Relaxed surfaces of CrMoO4 (P-421m)

Miller indices refer to the conventional cell with roughly a = 4.5 Å, c = 6.2 Å. A slab's termination, or an adsorbate's site, needn't be the most stable one. Unless it was free, the lattice is the bulk crystal's, which may come from another functional.

A (110) slab with OH added as an adsorbate (Cr6HMo6O25, net moment 23 μB), relaxed in r2SCAN+U with the first 12 atoms held:
38
Lattice="6.1593 0 0 0 6.4299 0 0 0 23.5957" pbc="T T F"
O 0.772 4.811 5.994
O 3.72 4.815 6.198
Mo 2.155 4.776 7.072
O 5.444 0.33 7.206
O 2.289 0.386 7.168
O 5.367 2.821 7.186
O 2.223 2.873 7.255
Cr 5.359 4.819 7.345
Cr 0.726 1.576 7.425
Mo 3.878 1.587 7.439
O 0.871 4.859 8.549
O 3.824 4.832 8.657
O 0.736 1.625 9.296
O 3.855 1.629 9.304
Cr 5.422 1.612 10.547
O 5.483 3.589 10.549
Mo 4.02 4.831 10.546
Mo 2.171 1.622 10.554
O 2.385 3.524 10.563
Cr 0.859 4.837 10.571
O 5.484 6.083 10.557
O 2.373 6.164 10.565
O 0.745 1.638 11.81
O 3.886 1.626 11.796
O 3.828 4.84 12.45
O 0.871 4.834 12.569
Mo 3.876 1.63 13.588
Cr 5.334 4.845 13.776
O 2.343 0.379 13.857
O 5.321 0.387 13.864
Cr 0.732 1.622 13.924
O 2.333 2.873 13.873
O 5.321 2.872 13.857
Mo 2.175 4.837 14.041
O 3.726 4.842 14.929
O 0.782 4.866 15.097
O 0.799 1.646 15.759
H 0.566 0.806 16.171

A (110) slab with O2H added as an adsorbate (Cr6HMo6O26, net moment 23 μB), relaxed in r2SCAN+U with the first 12 atoms held:
39
Lattice="6.1593 0 0 0 6.4299 0 0 0 23.5957" pbc="T T F"
O 0.772 4.811 5.994
O 3.72 4.815 6.198
Mo 2.155 4.776 7.072
O 5.444 0.33 7.206
O 2.289 0.386 7.168
O 5.367 2.821 7.186
O 2.223 2.873 7.255
Cr 5.359 4.819 7.345
Cr 0.726 1.576 7.425
Mo 3.878 1.587 7.439
O 0.871 4.859 8.549
O 3.824 4.832 8.657
O 0.725 1.619 9.305
O 3.871 1.64 9.308
O 2.373 3.527 10.53
Mo 4.018 4.835 10.535
O 2.378 6.161 10.533
Mo 2.19 1.629 10.552
Cr 5.407 1.614 10.581
O 5.481 3.59 10.564
Cr 0.868 4.841 10.551
O 5.481 6.083 10.576
O 0.782 1.643 11.818
O 3.826 1.627 11.836
O 3.78 4.827 12.434
O 0.924 4.829 12.538
O 5.367 0.354 13.617
Mo 3.899 1.622 13.675
O 5.35 2.888 13.693
Cr 5.359 4.839 13.683
Cr 0.691 1.618 13.846
O 2.311 0.398 13.96
O 2.32 2.854 13.982
Mo 2.191 4.835 14.024
O 3.774 4.873 14.887
O 0.767 4.852 15.044
O 0.139 1.56 15.71
O 4.832 1.553 15.801
H 4.696 0.7 16.244

A (110) slab with O added as an adsorbate (Cr6Mo6O25, net moment 22 μB), relaxed in r2SCAN+U with the first 12 atoms held:
37
Lattice="6.1593 0 0 0 6.4299 0 0 0 23.5957" pbc="T T F"
O 0.772 4.811 5.994
O 3.72 4.815 6.198
Mo 2.155 4.776 7.072
O 5.444 0.33 7.206
O 2.289 0.386 7.168
O 5.367 2.821 7.186
O 2.223 2.873 7.255
Cr 5.359 4.819 7.345
Cr 0.726 1.576 7.425
Mo 3.878 1.587 7.439
O 0.871 4.859 8.549
O 3.824 4.832 8.657
O 3.897 1.598 9.229
O 0.755 1.616 9.286
O 2.353 3.522 10.511
O 5.466 3.577 10.529
Cr 0.845 4.829 10.533
O 2.344 6.135 10.511
Cr 5.39 1.608 10.572
Mo 4.002 4.823 10.582
O 5.466 6.074 10.551
Mo 2.288 1.607 10.656
O 0.748 1.616 11.782
O 3.83 1.61 11.792
O 3.798 4.824 12.427
O 0.843 4.827 12.52
Cr 0.691 1.602 13.624
Cr 5.347 4.822 13.735
O 2.224 0.35 13.826
O 5.385 0.356 13.813
O 2.218 2.86 13.804
O 5.384 2.853 13.826
Mo 2.128 4.814 14.006
Mo 3.846 1.604 14.163
O 3.692 4.812 14.868
O 0.732 4.814 15.068
O 3.772 1.615 15.824

A (110) slab with O added as an adsorbate (Cr6Mo6O25, net moment 22 μB), relaxed in r2SCAN+U with the first 12 atoms held:
37
Lattice="6.1593 0 0 0 6.4299 0 0 0 23.5957" pbc="T T F"
O 0.772 4.811 5.994
O 3.72 4.815 6.198
Mo 2.155 4.776 7.072
O 5.444 0.33 7.206
O 2.289 0.386 7.168
O 5.367 2.821 7.186
O 2.223 2.873 7.255
Cr 5.359 4.819 7.345
Cr 0.726 1.576 7.425
Mo 3.878 1.587 7.439
O 0.871 4.859 8.549
O 3.824 4.832 8.657
O 0.775 1.619 9.31
O 3.878 1.645 9.303
O 2.398 3.619 10.529
O 5.425 3.553 10.521
Cr 0.861 4.854 10.533
O 2.365 6.107 10.526
O 5.332 6.075 10.527
Mo 2.322 1.561 10.619
Cr 5.398 1.573 10.575
Mo 4.027 4.719 10.553
O 0.77 1.618 11.767
O 3.84 1.622 11.785
O 3.836 4.831 12.391
O 0.831 4.863 12.499
Cr 0.707 1.635 13.616
Cr 5.355 4.855 13.73
O 2.241 0.368 13.798
O 5.393 0.391 13.812
O 2.239 2.902 13.765
O 5.389 2.885 13.813
Mo 2.132 4.847 13.997
Mo 3.865 1.637 14.154
O 3.694 4.843 14.852
O 0.748 4.838 15.065
O 3.76 1.637 15.813

A (110) slab with O added as an adsorbate (Cr6Mo6O25, net moment 22 μB), relaxed in r2SCAN+U with the first 12 atoms held:
37
Lattice="6.1593 0 0 0 6.4299 0 0 0 23.5957" pbc="T T F"
O 0.772 4.811 5.994
O 3.72 4.815 6.198
Mo 2.155 4.776 7.072
O 5.444 0.33 7.206
O 2.289 0.386 7.168
O 5.367 2.821 7.186
O 2.223 2.873 7.255
Cr 5.359 4.819 7.345
Cr 0.726 1.576 7.425
Mo 3.878 1.587 7.439
O 0.871 4.859 8.549
O 3.824 4.832 8.657
O 0.775 1.623 9.314
O 3.879 1.628 9.315
O 2.358 3.54 10.549
Cr 0.846 4.836 10.525
Mo 3.997 4.825 10.523
O 2.348 6.135 10.542
Mo 2.304 1.614 10.6
Cr 5.4 1.609 10.583
O 5.465 3.585 10.558
O 5.463 6.076 10.568
O 0.771 1.629 11.799
O 3.839 1.613 11.854
O 0.871 4.847 12.525
O 3.809 4.839 12.46
Cr 0.787 1.628 13.62
Cr 5.37 4.845 13.696
O 2.31 0.395 13.824
O 5.365 0.381 13.814
O 2.303 2.855 13.806
O 5.355 2.883 13.812
Mo 3.958 1.631 14.023
Mo 2.208 4.843 13.963
O 3.746 4.839 14.88
O 0.798 4.835 15.017
O 3.78 1.627 15.693

A (110) slab with O added as an adsorbate (Cr6Mo6O25, net moment 22 μB), relaxed in r2SCAN+U with the first 12 atoms held:
37
Lattice="6.1593 0 0 0 6.4299 0 0 0 23.5957" pbc="T T F"
O 0.772 4.811 5.994
O 3.72 4.815 6.198
Mo 2.155 4.776 7.072
O 5.444 0.33 7.206
O 2.289 0.386 7.168
O 5.367 2.821 7.186
O 2.223 2.873 7.255
Cr 5.359 4.819 7.345
Cr 0.726 1.576 7.425
Mo 3.878 1.587 7.439
O 0.871 4.859 8.549
O 3.824 4.832 8.657
O 3.863 1.614 9.245
O 0.808 1.608 9.287
Cr 5.416 1.617 10.539
O 2.344 3.526 10.53
O 5.473 3.583 10.523
Cr 0.845 4.839 10.533
O 2.351 6.146 10.535
O 5.47 6.085 10.539
Mo 4.004 4.835 10.577
Mo 2.29 1.622 10.709
O 3.822 1.628 11.744
O 0.758 1.62 11.795
O 3.802 4.825 12.422
O 0.842 4.829 12.529
Cr 0.67 1.615 13.661
Cr 5.319 4.829 13.744
O 2.225 0.367 13.836
O 5.348 0.373 13.84
O 2.223 2.863 13.842
O 5.352 2.857 13.85
Mo 2.108 4.83 14.015
Mo 3.832 1.615 14.256
O 3.675 4.831 14.873
O 0.723 4.833 15.086
O 3.783 1.61 15.914

A (110) slab with O2H added as an adsorbate (Cr6HMo6O26, net moment 23 μB), relaxed in r2SCAN+U with the first 12 atoms held:
39
Lattice="6.1593 0 0 0 6.4299 0 0 0 23.5957" pbc="T T F"
O 0.772 4.811 5.994
O 3.72 4.815 6.198
Mo 2.155 4.776 7.072
O 5.444 0.33 7.206
O 2.289 0.386 7.168
O 5.367 2.821 7.186
O 2.223 2.873 7.255
Cr 5.359 4.819 7.345
Cr 0.726 1.576 7.425
Mo 3.878 1.587 7.439
O 0.871 4.859 8.549
O 3.824 4.832 8.657
O 0.759 1.639 9.312
O 3.869 1.639 9.319
Cr 0.854 4.845 10.533
Mo 4.014 4.835 10.537
O 5.476 6.09 10.538
O 2.361 6.159 10.523
Mo 2.25 1.619 10.577
Cr 5.397 1.615 10.582
O 2.377 3.535 10.567
O 5.474 3.592 10.558
O 0.755 1.617 11.782
O 3.838 1.6 11.917
O 3.818 4.915 12.431
O 0.863 4.904 12.506
Cr 0.779 1.699 13.622
O 2.278 2.943 13.741
O 5.445 2.944 13.652
Cr 5.368 4.899 13.684
O 2.263 0.396 13.777
O 5.43 0.452 13.891
Mo 3.941 1.694 13.862
Mo 2.165 4.912 13.959
O 3.729 4.816 14.883
O 0.776 4.842 15.033
O 3.299 1.399 15.678
O 4.35 2.327 15.985
H 3.92 3.217 15.968

A (110) slab with O2H added as an adsorbate (Cr6HMo6O26, net moment 23 μB), relaxed in r2SCAN+U with the first 12 atoms held:
39
Lattice="6.1593 0 0 0 6.4299 0 0 0 23.5957" pbc="T T F"
O 0.772 4.811 5.994
O 3.72 4.815 6.198
Mo 2.155 4.776 7.072
O 5.444 0.33 7.206
O 2.289 0.386 7.168
O 5.367 2.821 7.186
O 2.223 2.873 7.255
Cr 5.359 4.819 7.345
Cr 0.726 1.576 7.425
Mo 3.878 1.587 7.439
O 0.871 4.859 8.549
O 3.824 4.832 8.657
O 0.775 1.626 9.317
O 3.862 1.621 9.315
O 5.471 3.579 10.535
Cr 0.846 4.831 10.534
Mo 4.012 4.822 10.528
O 5.477 6.075 10.541
Mo 2.255 1.613 10.6
Cr 5.41 1.599 10.572
O 2.376 3.532 10.566
O 2.356 6.146 10.558
O 0.738 1.651 11.822
O 3.883 1.61 11.856
O 3.862 4.844 12.442
O 0.825 4.847 12.518
O 2.338 0.37 13.607
Cr 0.82 1.606 13.7
O 2.305 2.933 13.709
Cr 5.371 4.916 13.727
Mo 3.91 1.745 13.818
O 5.422 0.415 13.918
Mo 2.198 4.891 13.933
O 5.346 2.896 13.951
O 3.721 4.888 14.872
O 0.827 4.912 15.04
O 3.27 1.432 15.674
O 1.834 1.605 15.835
H 1.635 0.809 16.354

A (110) slab with O2H added as an adsorbate (Cr6HMo6O26, net moment 23 μB), relaxed in r2SCAN+U with the first 12 atoms held:
39
Lattice="6.1593 0 0 0 6.4299 0 0 0 23.5957" pbc="T T F"
O 0.772 4.811 5.994
O 3.72 4.815 6.198
Mo 2.155 4.776 7.072
O 5.444 0.33 7.206
O 2.289 0.386 7.168
O 5.367 2.821 7.186
O 2.223 2.873 7.255
Cr 5.359 4.819 7.345
Cr 0.726 1.576 7.425
Mo 3.878 1.587 7.439
O 0.871 4.859 8.549
O 3.824 4.832 8.657
O 0.751 1.628 9.316
O 3.88 1.63 9.312
O 2.375 3.532 10.538
Cr 0.863 4.839 10.531
Mo 4.013 4.829 10.524
O 2.361 6.149 10.518
Mo 2.253 1.617 10.577
Cr 5.403 1.609 10.597
O 5.475 3.589 10.567
O 5.477 6.079 10.57
O 0.793 1.619 11.834
O 3.828 1.604 11.839
O 3.773 4.863 12.436
O 0.921 4.862 12.512
O 5.34 2.931 13.583
Cr 5.399 4.84 13.65
O 5.375 0.335 13.699
Cr 0.751 1.649 13.722
Mo 3.999 1.616 13.813
O 2.303 2.863 13.903
O 2.318 0.415 13.956
Mo 2.224 4.842 13.98
O 3.788 4.826 14.855
O 0.77 4.804 15.004
O 4.49 1.764 15.716
O 5.95 1.777 15.82
H 6.077 2.646 16.235

A (110) slab with O2H added as an adsorbate (Cr6HMo6O26, net moment 23 μB), relaxed in r2SCAN+U with the first 12 atoms held:
39
Lattice="6.1593 0 0 0 6.4299 0 0 0 23.5957" pbc="T T F"
O 0.772 4.811 5.994
O 3.72 4.815 6.198
Mo 2.155 4.776 7.072
O 5.444 0.33 7.206
O 2.289 0.386 7.168
O 5.367 2.821 7.186
O 2.223 2.873 7.255
Cr 5.359 4.819 7.345
Cr 0.726 1.576 7.425
Mo 3.878 1.587 7.439
O 0.871 4.859 8.549
O 3.824 4.832 8.657
O 0.744 1.629 9.312
O 3.876 1.632 9.311
O 2.377 3.529 10.536
Cr 0.865 4.838 10.539
Mo 4.017 4.831 10.531
O 2.365 6.157 10.522
Mo 2.231 1.621 10.564
Cr 5.403 1.61 10.592
O 5.479 3.589 10.567
O 5.48 6.081 10.569
O 0.784 1.626 11.816
O 3.839 1.613 11.853
O 3.759 4.859 12.429
O 0.909 4.852 12.519
O 5.365 2.902 13.604
O 5.374 0.369 13.662
Cr 0.676 1.639 13.723
Cr 5.352 4.851 13.66
Mo 3.871 1.628 13.769
O 2.26 0.396 13.95
O 2.259 2.859 13.908
Mo 2.173 4.845 13.997
O 3.746 4.826 14.858
O 0.745 4.799 15.036
O 4.424 1.721 15.669
O 5.857 1.747 15.833
H 5.977 2.63 16.223
